Relaxed structures: P-3m1 SnS2(0001) on I-42d CuGaS2(101)

8 cells of SnS2(0001) on 3 of CuGaS2(101), with [1-100] along [11-1]; the film is strained by +1.5% and −1.1% in the plane and +0.0% along its normal. The learned potential PET-MAD placed the film on the substrate, for up to three pairs of terminations. DFT then relaxed up to 6 Å on each side of the interface, with the rest of the substrate held and the rest of the film rigid, and the same atoms of each slab alone.

The interface (30 Cu, 30 Ga, 124 S and 32 Sn atoms), relaxed in r2SCAN+rVV10:
216
Lattice="-2.6528 5.8653 0 -13.2638 -5.8653 0 0 0 60.48" pbc="T T F"
S -14.59 -0.834 7.352
S -9.284 -0.834 7.352
S -3.979 -0.834 7.352
S -11.998 -3.13 8.339
S -9.345 2.735 8.339
S -4.04 2.735 8.339
Ga -13.644 0.771 8.477
Ga -8.339 0.771 8.477
Ga -3.034 0.771 8.477
Ga -10.619 -1.472 9.031
Ga -5.313 -1.472 9.031
Ga -2.661 4.394 9.031
S -11.863 0.371 9.76
S -6.557 0.371 9.76
S -1.252 0.371 9.76
Cu -13.165 -3.69 10.22
Cu -10.512 2.175 10.22
Cu -5.207 2.175 10.22
S -14.603 -1.992 10.862
S -9.297 -1.992 10.862
S -6.644 3.873 10.862
Cu -13.297 -0.219 11.442
Cu -7.991 -0.219 11.442
Cu -2.686 -0.22 11.442
S -11.937 -4.296 12.054
S -9.284 1.569 12.054
S -3.979 1.569 12.054
Ga -10.611 -2.533 12.644
Ga -7.958 3.332 12.644
Ga -2.653 3.332 12.644
S -11.94 -0.767 13.235
S -6.634 -0.767 13.235
S -3.982 5.098 13.235
Ga -13.264 -4.866 13.827
Ga -10.611 0.999 13.827
Ga -5.306 0.999 13.827
S -9.285 -3.099 14.42
S -6.632 2.767 14.42
S -1.326 2.767 14.42
Cu -13.264 -1.333 15.01
Cu -7.958 -1.333 15.01
Cu -5.306 4.532 15.01
S -14.588 0.433 15.601
S -9.282 0.433 15.601
S -3.977 0.433 15.601
Cu -10.611 -3.666 16.192
Cu -7.958 2.199 16.192
Cu -2.653 2.199 16.192
S -11.937 -1.901 16.782
S -6.632 -1.901 16.782
S -3.979 3.964 16.782
Ga -10.611 -0.134 17.375
Ga -5.306 -0.134 17.375
Ga -2.653 5.732 17.375
S -11.94 1.633 17.967
S -6.634 1.633 17.967
S -1.329 1.633 17.967
Ga -13.264 -2.466 18.558
Ga -7.958 -2.466 18.558
Ga -5.306 3.399 18.558
S -14.59 -0.699 19.152
S -9.285 -0.699 19.152
S -3.979 -0.699 19.152
Cu -13.264 1.066 19.741
Cu -7.958 1.066 19.741
Cu -2.653 1.066 19.741
S -11.935 -3.033 20.333
S -9.282 2.832 20.333
S -3.977 2.832 20.333
Cu -10.611 -1.267 20.924
Cu -5.306 -1.267 20.924
Cu -2.653 4.599 20.924
S -11.937 0.499 21.514
S -6.632 0.499 21.514
S -1.326 0.499 21.514
Ga -13.264 -3.599 22.107
Ga -10.611 2.266 22.107
Ga -5.306 2.266 22.107
S -14.593 -1.833 22.699
S -9.287 -1.833 22.699
S -6.634 4.032 22.699
Ga -13.264 -0.067 23.29
Ga -7.958 -0.067 23.29
Ga -2.653 -0.067 23.29
S -11.937 -4.165 23.884
S -9.285 1.701 23.884
S -3.979 1.701 23.884
Cu -10.611 -2.4 24.473
Cu -7.958 3.466 24.473
Cu -2.653 3.466 24.473
S -11.926 -0.638 25.07
S -6.62 -0.63 25.075
S -3.978 5.218 25.066
Cu -13.261 -4.754 25.651
Cu -10.587 1.112 25.672
Cu -5.308 1.147 25.674
S -14.569 -2.959 26.189
S -9.254 -2.962 26.195
S -6.65 2.915 26.25
Ga -13.249 -1.232 26.851
Ga -7.933 -1.232 26.86
Ga -5.301 4.644 26.853
S -14.546 0.563 27.384
S -9.227 0.564 27.418
S -3.908 0.597 27.395
Ga -10.525 -3.54 27.995
Ga -2.546 2.371 28.024
Ga -7.873 2.31 28.103
S -11.911 -1.807 28.647
S -6.65 -1.81 28.706
S -3.965 4.098 28.658
Cu -5.548 0.142 28.764
Cu -10.899 0.187 28.782
Cu -0.276 0.229 28.805
S -9.485 -4.187 29.827
S -1.449 1.776 29.837
S -6.718 1.644 29.862
Cu -12.848 -3.021 30.306
Cu -8.131 -2.498 30.26
Cu -5.145 3.116 30.291
S -12.05 -3.445 32.353
S -8.582 -1.987 32.386
S -15.014 -1.311 32.441
S -11.623 0.149 32.442
S -5.313 -0.533 32.453
S -8.402 1.674 32.467
S -4.964 3.134 32.5
S -2.061 0.836 32.594
Sn -14.103 -3.25 33.941
Sn -10.782 -1.761 33.878
Sn -7.437 -0.292 33.911
Sn -13.744 0.366 33.851
Sn -7.155 3.369 33.921
Sn -4.124 1.106 34.029
Sn -10.413 1.866 33.965
Sn -3.79 4.825 34.054
S -9.911 -3.734 35.297
S -13.118 -5.171 35.398
S -6.577 -2.246 35.403
S -12.868 -1.532 35.364
S -9.551 -0.113 35.389
S -6.257 1.416 35.388
S -3.286 -0.858 35.474
S -2.902 2.852 35.456
S -11.986 -3.493 38.409
S -8.67 -2.027 38.409
S -14.971 -1.294 38.409
S -5.354 -0.561 38.409
S -11.655 0.173 38.409
S -2.038 0.906 38.409
S -8.339 1.639 38.409
S -5.023 3.105 38.409
Sn -14.087 -3.25 39.871
Sn -10.771 -1.784 39.871
Sn -7.456 -0.318 39.871
Sn -13.756 0.416 39.871
Sn -4.14 1.149 39.871
Sn -10.44 1.882 39.871
Sn -7.124 3.348 39.871
Sn -3.808 4.814 39.871
S -13.205 -5.207 41.333
S -9.889 -3.741 41.333
S -6.573 -2.275 41.333
S -12.873 -1.541 41.333
S -3.257 -0.808 41.333
S -9.557 -0.075 41.333
S -6.241 1.391 41.333
S -2.925 2.858 41.333
S -11.986 -3.493 44.337
S -8.67 -2.027 44.337
S -14.971 -1.294 44.337
S -5.354 -0.561 44.337
S -11.655 0.173 44.337
S -2.038 0.906 44.337
S -8.339 1.639 44.337
S -5.023 3.105 44.337
Sn -14.087 -3.25 45.799
Sn -10.771 -1.784 45.799
Sn -7.456 -0.318 45.799
Sn -13.756 0.416 45.799
Sn -4.14 1.149 45.799
Sn -10.44 1.882 45.799
Sn -7.124 3.348 45.799
Sn -3.808 4.814 45.799
S -13.205 -5.207 47.261
S -9.889 -3.741 47.261
S -6.573 -2.275 47.261
S -12.873 -1.541 47.261
S -3.257 -0.808 47.261
S -9.557 -0.075 47.261
S -6.241 1.391 47.261
S -2.925 2.858 47.261
S -11.987 -3.475 50.257
S -8.671 -2.008 50.257
S -14.971 -1.275 50.257
S -5.355 -0.542 50.257
S -11.655 0.191 50.257
S -2.039 0.924 50.257
S -8.339 1.657 50.257
S -5.023 3.124 50.257
Sn -14.086 -3.23 51.718
Sn -10.77 -1.763 51.718
Sn -7.454 -0.297 51.718
Sn -13.754 0.436 51.718
Sn -4.138 1.169 51.718
Sn -10.438 1.902 51.718
Sn -7.122 3.369 51.718
Sn -3.806 4.835 51.718
S -13.203 -5.185 53.18
S -9.887 -3.719 53.18
S -6.571 -2.252 53.18
S -12.871 -1.519 53.18
S -3.255 -0.786 53.18
S -9.555 -0.053 53.18
S -6.239 1.413 53.18
S -2.924 2.88 53.18

The strained slab of P-3m1 SnS2(0001) alone (64 S and 32 Sn atoms), relaxed in r2SCAN+rVV10:
96
Lattice="-2.6528 5.8653 0 -13.2638 -5.8653 0 0 0 34.56" pbc="T T F"
S -11.981 -3.494 6.937
S -8.665 -2.027 6.936
S -14.965 -1.297 6.936
S -5.35 -0.561 6.935
S -11.65 0.173 6.936
S -2.033 0.903 6.936
S -8.332 1.637 6.934
S -5.016 3.103 6.935
Sn -14.079 -3.251 8.397
Sn -10.763 -1.783 8.397
Sn -7.447 -0.318 8.397
Sn -13.749 0.415 8.396
Sn -4.131 1.148 8.397
Sn -10.431 1.882 8.396
Sn -7.117 3.348 8.396
Sn -3.8 4.813 8.397
S -13.196 -5.207 9.858
S -9.879 -3.742 9.858
S -6.564 -2.274 9.858
S -12.865 -1.54 9.858
S -3.247 -0.809 9.858
S -9.548 -0.074 9.857
S -6.232 1.392 9.858
S -2.915 2.857 9.859
S -11.982 -3.48 12.855
S -8.666 -2.013 12.855
S -14.967 -1.28 12.855
S -5.351 -0.547 12.855
S -11.651 0.186 12.855
S -2.035 0.919 12.855
S -8.335 1.652 12.855
S -5.019 3.119 12.855
Sn -14.084 -3.237 14.317
Sn -10.768 -1.77 14.317
Sn -7.452 -0.304 14.317
Sn -13.752 0.429 14.317
Sn -4.136 1.162 14.317
Sn -10.436 1.895 14.317
Sn -7.12 3.362 14.317
Sn -3.804 4.828 14.317
S -13.201 -5.194 15.778
S -9.885 -3.727 15.778
S -6.569 -2.261 15.778
S -12.869 -1.528 15.778
S -3.253 -0.795 15.778
S -9.553 -0.061 15.778
S -6.237 1.405 15.778
S -2.921 2.871 15.778
S -11.982 -3.48 18.782
S -8.666 -2.013 18.782
S -14.967 -1.28 18.782
S -5.351 -0.547 18.782
S -11.651 0.186 18.782
S -2.035 0.919 18.782
S -8.335 1.652 18.782
S -5.019 3.119 18.782
Sn -14.084 -3.237 20.244
Sn -10.768 -1.77 20.244
Sn -7.452 -0.304 20.244
Sn -13.752 0.429 20.244
Sn -4.136 1.162 20.244
Sn -10.436 1.895 20.244
Sn -7.12 3.362 20.244
Sn -3.804 4.828 20.244
S -13.201 -5.194 21.706
S -9.885 -3.727 21.706
S -6.569 -2.261 21.706
S -12.869 -1.528 21.706
S -3.253 -0.795 21.706
S -9.553 -0.061 21.706
S -6.237 1.405 21.706
S -2.921 2.871 21.706
S -11.983 -3.461 24.703
S -8.667 -1.995 24.703
S -14.968 -1.262 24.703
S -5.351 -0.529 24.703
S -11.652 0.205 24.703
S -2.035 0.938 24.703
S -8.336 1.671 24.703
S -5.02 3.137 24.703
Sn -14.082 -3.216 26.164
Sn -10.766 -1.75 26.164
Sn -7.45 -0.283 26.164
Sn -13.751 0.45 26.164
Sn -4.134 1.183 26.164
Sn -10.435 1.916 26.164
Sn -7.119 3.382 26.164
Sn -3.803 4.849 26.164
S -13.199 -5.171 27.626
S -9.883 -3.705 27.626
S -6.567 -2.239 27.626
S -12.868 -1.506 27.626
S -3.251 -0.772 27.626
S -9.552 -0.039 27.626
S -6.236 1.427 27.626
S -2.92 2.893 27.626

The interface (30 Cu, 30 Ga, 124 S and 32 Sn atoms), relaxed in r2SCAN+rVV10:
216
Lattice="-2.6528 5.8653 0 -13.2638 -5.8653 0 0 0 60.48" pbc="T T F"
S -12.258 1.563 7.113
S -6.952 1.563 7.113
S -1.647 1.563 7.113
Cu -13.337 -5.598 7.667
Cu -10.684 0.267 7.667
Cu -5.378 0.267 7.667
Cu -13.569 -3.011 8.319
Cu -8.263 -3.011 8.319
Cu -5.611 2.854 8.319
S -14.495 -0.915 8.619
S -9.19 -0.915 8.619
S -3.884 -0.915 8.619
Ga -13.179 0.956 9.07
Ga -7.873 0.956 9.07
Ga -2.568 0.956 9.07
S -11.903 -3.18 9.776
S -9.251 2.685 9.776
S -3.945 2.685 9.776
Ga -10.619 -1.379 10.365
Ga -5.313 -1.379 10.365
Ga -2.66 4.486 10.365
S -11.946 0.38 10.949
S -6.64 0.38 10.949
S -1.335 0.38 10.949
Cu -13.263 -3.727 11.527
Cu -10.61 2.138 11.527
Cu -5.305 2.138 11.527
S -14.588 -1.967 12.126
S -9.282 -1.967 12.126
S -6.629 3.899 12.126
Cu -13.264 -0.2 12.718
Cu -7.958 -0.2 12.718
Cu -2.653 -0.2 12.718
S -11.937 -4.301 13.307
S -9.285 1.565 13.307
S -3.979 1.565 13.307
Ga -10.611 -2.533 13.901
Ga -7.958 3.332 13.901
Ga -2.653 3.332 13.901
S -11.94 -0.767 14.492
S -6.634 -0.767 14.492
S -3.982 5.098 14.492
Ga -13.264 -4.866 15.083
Ga -10.611 0.999 15.083
Ga -5.306 0.999 15.083
S -9.285 -3.099 15.677
S -6.632 2.767 15.677
S -1.326 2.767 15.677
Cu -13.264 -1.333 16.266
Cu -7.958 -1.333 16.266
Cu -5.306 4.532 16.266
S -14.588 0.433 16.858
S -9.282 0.433 16.858
S -3.977 0.433 16.858
Cu -10.611 -3.666 17.449
Cu -7.958 2.199 17.449
Cu -2.653 2.199 17.449
S -11.937 -1.901 18.039
S -6.632 -1.901 18.039
S -3.979 3.964 18.039
Ga -10.611 -0.134 18.632
Ga -5.306 -0.134 18.632
Ga -2.653 5.732 18.632
S -11.94 1.633 19.224
S -6.634 1.633 19.224
S -1.329 1.633 19.224
Ga -13.264 -2.466 19.815
Ga -7.958 -2.466 19.815
Ga -5.306 3.399 19.815
S -14.59 -0.699 20.409
S -9.285 -0.699 20.409
S -3.979 -0.699 20.409
Cu -13.264 1.066 20.998
Cu -7.958 1.066 20.998
Cu -2.653 1.066 20.998
S -11.935 -3.033 21.59
S -9.282 2.832 21.59
S -3.977 2.832 21.59
Cu -10.611 -1.267 22.181
Cu -5.306 -1.267 22.181
Cu -2.653 4.599 22.181
S -11.937 0.499 22.771
S -6.632 0.499 22.771
S -1.326 0.499 22.771
Ga -13.264 -3.599 23.364
Ga -10.611 2.266 23.364
Ga -5.306 2.266 23.364
S -14.593 -1.833 23.956
S -9.287 -1.833 23.956
S -6.634 4.032 23.956
Ga -13.252 -0.074 24.545
Ga -7.944 -0.074 24.549
Ga -2.642 -0.071 24.545
S -11.931 -4.179 25.139
S -9.273 1.69 25.139
S -3.971 1.691 25.14
Cu -10.611 -2.402 25.747
Cu -7.951 3.466 25.755
Cu -2.651 3.469 25.754
S -11.938 -0.629 26.32
S -6.629 -0.626 26.328
S -3.984 5.242 26.324
Cu -13.169 -4.8 26.976
Cu -10.515 1.06 26.968
Cu -5.214 1.073 26.976
S -14.493 -2.987 27.437
S -9.192 -2.995 27.43
S -6.533 2.887 27.449
Ga -7.95 -1.153 28.145
Ga -13.253 -1.136 28.147
Ga -2.646 -1.12 28.156
Ga -10.955 -3.394 28.729
Ga -8.301 2.457 28.735
Ga -2.991 2.491 28.743
S -14.631 0.517 28.849
S -9.33 0.503 28.839
S -4.027 0.538 28.856
S -11.896 -1.754 29.805
S -6.602 -1.777 29.81
S -3.896 4.171 29.793
S -12.005 -3.679 32.688
S -8.716 -2.178 32.677
S -14.982 -1.46 32.673
S -5.356 -0.706 32.728
S -11.686 0.035 32.687
S -2.08 0.751 32.676
S -8.358 1.496 32.685
S -5.077 2.914 32.722
Sn -14.112 -3.413 34.135
Sn -10.797 -1.941 34.142
Sn -7.484 -0.465 34.142
Sn -10.475 1.73 34.144
Sn -3.832 4.653 34.12
Sn -13.779 0.26 34.159
Sn -4.167 0.99 34.197
Sn -7.15 3.19 34.193
S -13.24 -5.371 35.599
S -9.915 -3.886 35.618
S -6.617 -2.425 35.612
S -12.893 -1.701 35.602
S -3.253 -0.962 35.631
S -9.583 -0.222 35.6
S -6.284 1.225 35.646
S -2.937 2.717 35.61
S -12.014 -3.639 38.632
S -8.698 -2.172 38.632
S -14.999 -1.439 38.632
S -5.382 -0.706 38.632
S -11.683 0.027 38.632
S -2.067 0.76 38.632
S -8.367 1.493 38.632
S -5.051 2.96 38.632
Sn -14.116 -3.396 40.094
Sn -10.8 -1.93 40.094
Sn -7.484 -0.463 40.094
Sn -13.784 0.27 40.094
Sn -4.168 1.003 40.094
Sn -10.468 1.736 40.094
Sn -7.152 3.203 40.094
Sn -3.836 4.669 40.094
S -13.233 -5.353 41.556
S -9.917 -3.886 41.556
S -6.601 -2.42 41.556
S -12.901 -1.687 41.556
S -3.285 -0.954 41.556
S -9.585 -0.22 41.556
S -6.269 1.246 41.556
S -2.953 2.712 41.556
S -12.014 -3.639 44.56
S -8.698 -2.172 44.56
S -14.999 -1.439 44.56
S -5.382 -0.706 44.56
S -11.683 0.027 44.56
S -2.067 0.76 44.56
S -8.367 1.493 44.56
S -5.051 2.96 44.56
Sn -14.116 -3.396 46.022
Sn -10.8 -1.93 46.022
Sn -7.484 -0.463 46.022
Sn -13.784 0.27 46.022
Sn -4.168 1.003 46.022
Sn -10.468 1.736 46.022
Sn -7.152 3.203 46.022
Sn -3.836 4.669 46.022
S -13.233 -5.353 47.484
S -9.917 -3.886 47.484
S -6.601 -2.42 47.484
S -12.901 -1.687 47.484
S -3.285 -0.954 47.484
S -9.585 -0.22 47.484
S -6.269 1.246 47.484
S -2.953 2.712 47.484
S -12.015 -3.62 50.48
S -8.699 -2.154 50.48
S -14.999 -1.421 50.48
S -5.383 -0.688 50.48
S -11.684 0.046 50.48
S -2.067 0.779 50.48
S -8.367 1.512 50.48
S -5.052 2.978 50.48
Sn -14.114 -3.375 51.941
Sn -10.798 -1.909 51.941
Sn -7.482 -0.443 51.941
Sn -13.782 0.291 51.941
Sn -4.166 1.024 51.941
Sn -10.466 1.757 51.941
Sn -7.151 3.223 51.941
Sn -3.835 4.69 51.941
S -13.231 -5.331 53.403
S -9.915 -3.864 53.403
S -6.599 -2.398 53.403
S -12.899 -1.665 53.403
S -3.283 -0.932 53.403
S -9.584 -0.198 53.403
S -6.268 1.268 53.403
S -2.952 2.734 53.403
